Relaxed crystal structures

CeAu4Bi (F-43m), relaxed in r2SCAN:
{"group": "F-43m", "cell": {"a": 8.071}, "sites": [["Ce", "4a", 0, 0, 0], ["Bi", "4c", 0.25, 0.25, 0.25], ["Au", "16e", 0.6251, 0.6251, 0.6251]]}

CeAg4Bi (F-43m), relaxed in r2SCAN:
{"group": "F-43m", "cell": {"a": 8.102}, "sites": [["Ce", "4a", 0, 0, 0], ["Bi", "4c", 0.25, 0.25, 0.25], ["Ag", "16e", 0.6252, 0.6252, 0.6252]]}

CeAu4Bi (P63mc), relaxed in r2SCAN:
{"group": "P6_3mc", "cell": {"a": 5.538, "c": 9.933}, "sites": [["Ce", "2b", "1/3", "2/3", 0.0625], ["Bi", "2b", "1/3", "2/3", 0.4223], ["Au", "2a", 0, 0, 0.0085], ["Au", "6c", 0.8323, 0.1677, 0.2523]]}

CePd6Bi (Fm-3m), relaxed in r2SCAN:
{"group": "Fm-3m", "cell": {"a": 8.25}, "sites": [["Ce", "4a", 0, 0, 0], ["Pd", "24d", 0, 0.25, 0.25], ["Bi", "4b", 0.5, 0.5, 0.5]]}

CePd6Bi (P4/mmm), relaxed in r2SCAN:
{"group": "P4/mmm", "cell": {"a": 4.128, "c": 8.186}, "sites": [["Ce", "1a", 0, 0, 0], ["Bi", "1b", 0, 0, 0.5], ["Pd", "1c", 0.5, 0.5, 0], ["Pd", "1d", 0.5, 0.5, 0.5], ["Pd", "4i", 0, 0.5, 0.2458]]}

CePd6Bi (I4mm), relaxed in r2SCAN:
{"group": "I4mm", "cell": {"a": 4.103, "c": 16.691}, "sites": [["Ce", "2a", 0, 0, 0], ["Pd", "2a", 0, 0, 0.262], ["Pd", "2a", 0, 0, 0.4989], ["Pd", "4b", 0, 0.5, 0.1229], ["Pd", "4b", 0, 0.5, 0.3798], ["Bi", "2a", 0, 0, 0.7409]]}
